Relaxed structures: YScC3N6

In YScC3N6, every Y atom was replaced by In or Lu. Each began in the structure of YScC3N6, and the atoms and the lattice relaxed within its symmetry.

ScInC3N6 (Cm), relaxed in PBEsol (VASP):
{"group": "Cm", "cell": {"a": 13.592, "b": 3.519, "c": 5.143, "beta": 93.06}, "sites": [["C", "2a", 0.0029, 0, 0.0295], ["C", "2a", 0.1714, 0.5, 0.0892], ["C", "2a", 0.329, 0, 0.8834], ["In", "2a", 0.3611, 0.5, 0.4196], ["N", "2a", 0.0097, 0, 0.2728], ["N", "2a", 0.1609, 0.5, 0.8535], ["N", "2a", 0.1864, 0.5, 0.3315], ["N", "2a", 0.3104, 0, 0.6399], ["N", "2a", 0.3421, 0, 0.116], ["N", "2a", 0.4961, 0.5, 0.7933], ["Sc", "2a", 0.13, 0, 0.5712]]}

LuScC3N6 (Cm), relaxed in PBEsol (VASP):
{"group": "Cm", "cell": {"a": 13.657, "b": 3.574, "c": 5.115, "beta": 95.2}, "sites": [["C", "2a", 0.004, 0, 0.0012], ["C", "2a", 0.1697, 0.5, 0.0947], ["C", "2a", 0.3264, 0, 0.9043], ["Lu", "2a", 0.3664, 0.5, 0.4322], ["N", "2a", 0.0173, 0, 0.2418], ["N", "2a", 0.1553, 0.5, 0.857], ["N", "2a", 0.188, 0.5, 0.339], ["N", "2a", 0.3048, 0, 0.6625], ["N", "2a", 0.3449, 0, 0.1404], ["N", "2a", 0.4901, 0.5, 0.7599], ["Sc", "2a", 0.1333, 0, 0.5669]]}

ScInC3N6 (Cm), held on the lattice of YScC3N6, relaxed in r2SCAN (VASP):
{"group": "Cm", "cell": {"a": 13.93, "b": 3.661, "c": 5.146, "beta": 95.62}, "sites": [["C", "2a", 0.0051, 0, 0.0622], ["C", "2a", 0.1715, 0.5, 0.0693], ["C", "2a", 0.3305, 0, 0.8727], ["In", "2a", 0.353, 0.5, 0.4036], ["N", "2a", 0.0015, 0, 0.3053], ["N", "2a", 0.0084, 0, 0.8306], ["N", "2a", 0.1646, 0.5, 0.8322], ["N", "2a", 0.1832, 0.5, 0.3115], ["N", "2a", 0.3148, 0, 0.628], ["N", "2a", 0.3396, 0, 0.1067], ["Sc", "2a", 0.128, 0, 0.5779]]}

ScInC3N6 (Cm), held on the lattice of YScC3N6, relaxed in PBEsol (VASP):
{"group": "Cm", "cell": {"a": 13.751, "b": 3.63, "c": 5.137, "beta": 95.14}, "sites": [["C", "2a", 0.0041, 0, 0.05], ["C", "2a", 0.1717, 0.5, 0.0749], ["C", "2a", 0.3295, 0, 0.8779], ["In", "2a", 0.3559, 0.5, 0.4126], ["N", "2a", 0.0042, 0, 0.2948], ["N", "2a", 0.0044, 0, 0.8152], ["N", "2a", 0.1632, 0.5, 0.8369], ["N", "2a", 0.1846, 0.5, 0.3186], ["N", "2a", 0.3123, 0, 0.6319], ["N", "2a", 0.3408, 0, 0.1127], ["Sc", "2a", 0.1293, 0, 0.5744]]}
